Relaxed point defects in Nb2AlFe3 (P63/mmc)

Each is one defect in a periodic cell, named by the atoms that it adds and removes. Nearby atoms may have rearranged, and its site needn't be the most stable one. Unless it was free, the lattice is the bulk crystal's, which may come from another functional.

One Nb vacancy (Al8Fe24Nb15), relaxed in r2SCAN:
47
Lattice="-4.872 0 8.1063 -4.872 0 -8.1063 4.872 -8.4386 0" pbc="T T T"
Al 0 -8.438 -8.094
Fe -1.26 -7.726 -6.079
Fe -2.446 -5.669 -6.089
Fe -3.692 -3.497 -6.083
Fe -4.872 -1.451 -6.073
Nb 0 -5.63 -4.739
Nb -2.436 -1.403 -4.548
Al -2.428 -4.219 -4.066
Al 0 -8.435 -4.045
Nb -2.418 -7.026 -3.51
Nb -4.872 -2.811 -3.529
Fe 0 -6.988 -2.01
Fe -3.686 -4.941 -2.05
Fe -1.18 -4.941 -2.03
Fe 1.18 -4.941 -2.03
Fe -2.431 -2.776 -2.027
Fe -6.126 -0.728 -2.008
Fe -3.618 -0.728 -2.008
Fe -1.249 -0.728 -2.014
Nb -4.872 -2.917 -0.458
Nb 0 -2.809 -0.505
Nb -2.532 -6.979 -0.449
Nb 2.532 -6.979 -0.449
Al 0 -8.437 0.002
Al -2.436 -4.219 0
Al 2.436 -4.219 0
Nb 0 -5.63 0.497
Nb -7.307 -1.405 0.499
Nb -2.437 -1.405 0.499
Fe -3.612 -7.726 2.027
Fe -1.249 -7.716 2.042
Fe 1.249 -7.716 2.042
Fe -2.426 -5.669 2.017
Fe -6.059 -3.487 2.014
Fe -3.685 -3.487 2.014
Fe -1.18 -3.497 2.024
Fe -4.872 -1.443 2.038
Nb 0 -5.634 3.566
Nb -2.436 -1.403 3.559
Al -2.444 -4.219 4.04
Al -4.872 -0.008 4.066
Nb -2.454 -7.026 4.596
Nb -4.872 -2.832 4.554
Fe 0 -6.995 6.069
Fe -1.186 -4.941 6.057
Fe -2.441 -2.776 6.079
Fe -3.623 -0.728 6.092

One Fe vacancy (Al8Fe23Nb16, net moment 2.2 μB), relaxed in r2SCAN:
47
Lattice="-4.872 0 8.1063 -4.872 0 -8.1063 4.872 -8.4386 0" pbc="T T T"
Al -4.87 -0.007 -8.097
Fe -1.254 -7.721 -6.08
Fe -2.436 -5.662 -6.08
Fe -3.677 -3.493 -6.08
Fe -4.87 -1.453 -6.08
Nb -2.436 -1.402 -4.569
Nb -0.054 -5.639 -4.547
Al -4.87 -0.007 -4.062
Al -2.436 -4.211 -4.045
Nb -2.436 -7.038 -3.541
Nb -4.877 -2.824 -3.546
Fe 0 -7.002 -2.027
Fe -3.687 -4.949 -2.011
Fe -1.186 -4.949 -2.011
Fe 1.186 -4.949 -2.042
Fe -2.436 -2.785 -2.007
Fe -6.122 -0.73 -2.025
Fe -3.622 -0.73 -2.028
Fe -1.25 -0.73 -2.028
Nb -2.436 -7.065 -0.532
Nb 2.436 -7.038 -0.512
Nb -4.867 -2.824 -0.507
Nb -0.005 -2.824 -0.507
Al -4.874 -0.007 0.009
Al -2.436 -4.278 0.051
Nb -4.926 -5.639 0.494
Nb 0.054 -5.639 0.494
Nb -7.308 -1.402 0.516
Nb -2.436 -1.424 0.504
Fe 1.254 -7.721 2.027
Fe -3.609 -7.594 2.027
Fe -1.263 -7.594 2.027
Fe -6.067 -3.493 2.027
Fe -3.708 -3.521 2.027
Fe -1.164 -3.521 2.027
Fe -4.874 -1.453 2.027
Nb -2.436 -1.424 3.549
Nb 0.054 -5.639 3.559
Al -2.436 -4.278 4.002
Al -4.874 -0.007 4.044
Nb -2.436 -7.065 4.585
Nb -4.867 -2.824 4.56
Fe 0 -7.002 6.08
Fe -1.186 -4.949 6.064
Fe -2.436 -2.785 6.06
Fe -3.622 -0.73 6.081
Al -2.436 -4.211 8.098

One Al vacancy (Al7Fe24Nb16), relaxed in r2SCAN:
47
Lattice="-4.872 0 8.1063 -4.872 0 -8.1063 4.872 -8.4386 0" pbc="T T T"
Fe -1.228 -7.733 -6.187
Fe -4.872 -1.416 -6.184
Fe -2.432 -5.671 -6.081
Fe -3.69 -3.489 -6.079
Nb 0 -5.62 -4.58
Nb -2.43 -1.41 -4.564
Al -2.435 -4.219 -4.053
Al -4.872 0 -4.106
Nb -2.43 -7.029 -3.542
Nb -4.872 -2.813 -3.547
Fe 0 -6.998 -2.046
Fe -3.69 -4.95 -2.027
Fe -1.184 -4.945 -2.029
Fe 1.184 -4.945 -2.029
Fe -2.432 -2.767 -2.025
Fe -6.127 -0.719 -2.043
Fe -3.617 -0.719 -2.043
Fe -1.228 -0.705 -1.92
Nb -2.437 -7.037 -0.5
Nb 2.437 -7.037 -0.5
Nb -4.872 -2.81 -0.49
Nb 0 -2.802 -0.494
Al -2.436 -4.219 0
Al 2.436 -4.219 0
Al -4.872 0 0
Nb -4.872 -5.637 0.494
Nb 0 -5.629 0.49
Nb -7.309 -1.402 0.5
Nb -2.435 -1.402 0.5
Fe -3.644 -7.733 1.92
Fe -1.255 -7.719 2.043
Fe 1.255 -7.719 2.043
Fe -2.44 -5.671 2.025
Fe -6.056 -3.494 2.029
Fe -3.688 -3.494 2.029
Fe -1.182 -3.489 2.027
Fe -4.872 -1.44 2.046
Nb 0 -5.626 3.547
Nb -2.442 -1.41 3.542
Al -2.437 -4.219 4.053
Al -4.872 0 4.106
Nb -2.442 -7.029 4.564
Nb -4.872 -2.818 4.58
Fe -1.182 -4.95 6.08
Fe -2.44 -2.767 6.081
Fe 0 -7.022 6.184
Fe -3.644 -0.705 6.186
